Relaxed structures: R-3m Ca2Pt3O8(0001) on Fm-3m Rb2Te(111)

1 cell of Ca2Pt3O8(0001) on 1 of Rb2Te(111), with [2-1-10] along [10-1]; the film is strained by −3.6% and −3.6% in the plane and +4.1% along its normal. The learned potential PET-MAD placed the film on the substrate, for up to three pairs of terminations. DFT then relaxed up to 6 Å on each side of the interface, with the rest of the substrate held and the rest of the film rigid, and the same atoms of each slab alone.

The interface (10 Ca, 40 O, 15 Pt, 8 Rb and 4 Te atoms), relaxed in r2SCAN+rVV10:
77
Lattice="6.0023 0 0 -3.0011 5.1981 0 0 0 57.6" pbc="T T F"
Rb -0.002 3.47 6.706
Te -0.002 0.004 7.888
Rb 3.005 1.74 9.155
Rb 0 0 11.59
Te 3.001 1.733 12.815
Rb 0 3.465 14.04
Rb 3.001 1.733 16.491
Te 0 3.465 17.716
Rb 0 0 18.941
Rb -0.002 3.462 21.411
Te 2.999 5.194 22.53
Rb 2.999 1.728 24.145
Ca 3.001 5.193 25.589
O 1.649 0.947 26.555
O 4.353 0.947 26.553
O 3.002 3.289 26.554
O 0 3.461 26.641
Pt 1.504 2.593 27.673
Pt 4.499 2.592 27.673
Pt 0 5.197 27.673
O 3.001 1.728 28.7
O 0 1.881 28.806
O -1.367 4.25 28.806
O 1.369 4.251 28.805
Ca 3.003 5.193 30.023
Ca 0.002 3.46 30.594
O 0 1.555 31.811
O -1.645 4.42 31.809
O 1.655 4.408 31.807
O 3.005 1.728 31.928
Pt 1.504 0.862 32.96
Pt 4.505 0.861 32.959
Pt 3.004 3.46 32.959
O -2.998 5.193 33.991
O 3.012 0.166 34.11
O 1.648 2.508 34.109
O 4.352 2.511 34.109
Ca 0.001 3.461 35.322
Ca 3.003 1.727 35.91
O -1.347 2.676 37.12
O 1.356 2.687 37.122
O 0 5.021 37.124
O -2.998 5.193 37.241
Pt 0.003 1.728 38.272
Pt -1.497 4.327 38.272
Pt 1.505 4.327 38.273
O 0.004 3.461 39.304
O 1.35 0.778 39.422
O 4.649 0.775 39.422
O 3.012 3.632 39.423
Ca 3.002 1.728 40.634
Ca 3.003 5.193 41.223
O 1.654 0.943 42.433
O 4.357 0.954 42.434
O 3.001 3.288 42.437
O 0.003 3.461 42.554
Pt -1.497 2.595 43.586
Pt 1.504 2.594 43.585
Pt 0.003 5.193 43.585
O 3.005 1.728 44.616
O 0.01 1.899 44.736
O -1.353 4.24 44.734
O 1.35 4.244 44.735
Ca 3.002 5.193 45.96
Ca -0.001 3.462 46.514
O -0.002 1.57 47.749
O 1.634 4.408 47.748
O 2.999 1.73 47.838
O -1.638 4.408 47.751
Pt 1.502 0.866 48.887
Pt 4.497 0.865 48.887
Pt 2.999 3.461 48.886
O 3 5.197 49.943
O 3 0.167 50.004
O 1.648 2.512 50.004
O 4.347 2.508 50.007
Ca -0.003 3.46 50.893

The strained slab of R-3m Ca2Pt3O8(0001) alone (10 Ca, 40 O and 15 Pt atoms), relaxed in r2SCAN+rVV10:
65
Lattice="6.0023 0 0 -3.0011 5.1981 0 0 0 38.4" pbc="T T F"
Ca -2.998 5.194 6.588
O 1.645 0.944 7.484
O 4.363 0.943 7.484
O 3.004 3.298 7.484
O 0.002 3.461 7.563
Pt 3.004 0 8.595
Pt 1.507 2.592 8.595
Pt 4.5 2.592 8.595
O 3.004 1.729 9.623
O 0.002 1.879 9.727
O -1.367 4.251 9.727
O 1.371 4.251 9.728
Ca 3.003 5.193 10.953
Ca 0.002 3.459 11.52
O -0.001 1.554 12.739
O -1.645 4.418 12.736
O 1.654 4.407 12.735
O 3.004 1.726 12.856
Pt 1.504 0.86 13.888
Pt 4.505 0.86 13.887
Pt 3.003 3.459 13.887
O -2.998 5.192 14.918
O 3.011 0.165 15.038
O 1.647 2.506 15.036
O 4.351 2.509 15.037
Ca 0.001 3.459 16.249
Ca 3.002 1.726 16.837
O -1.347 2.674 18.047
O 1.356 2.686 18.049
O -0.001 5.019 18.051
O 3.004 5.192 18.168
Pt 0.002 1.726 19.2
Pt -1.497 4.325 19.2
Pt 1.504 4.326 19.201
O 0.003 3.459 20.231
O 1.35 0.777 20.35
O 4.648 0.774 20.349
O 3.011 3.63 20.351
Ca 3.002 1.727 21.562
Ca 3.002 5.191 22.15
O 1.654 0.941 23.36
O 4.357 0.953 23.362
O 3 3.287 23.364
O 0.003 3.459 23.481
Pt -1.497 2.593 24.513
Pt 1.504 2.592 24.512
Pt 0.002 5.192 24.512
O 3.004 1.727 25.544
O 0.01 1.898 25.663
O -1.354 4.239 25.662
O 1.35 4.242 25.662
Ca 3.001 5.191 26.888
Ca -0.001 3.461 27.441
O -0.002 1.569 28.677
O -1.638 4.407 28.678
O 1.633 4.407 28.676
O 2.999 1.728 28.765
Pt 1.502 0.865 29.814
Pt 4.497 0.864 29.815
Pt 2.998 3.459 29.814
O 3 0.166 30.932
O 1.648 2.51 30.932
O 4.346 2.507 30.934
O 3 5.195 30.871
Ca -0.004 3.459 31.82
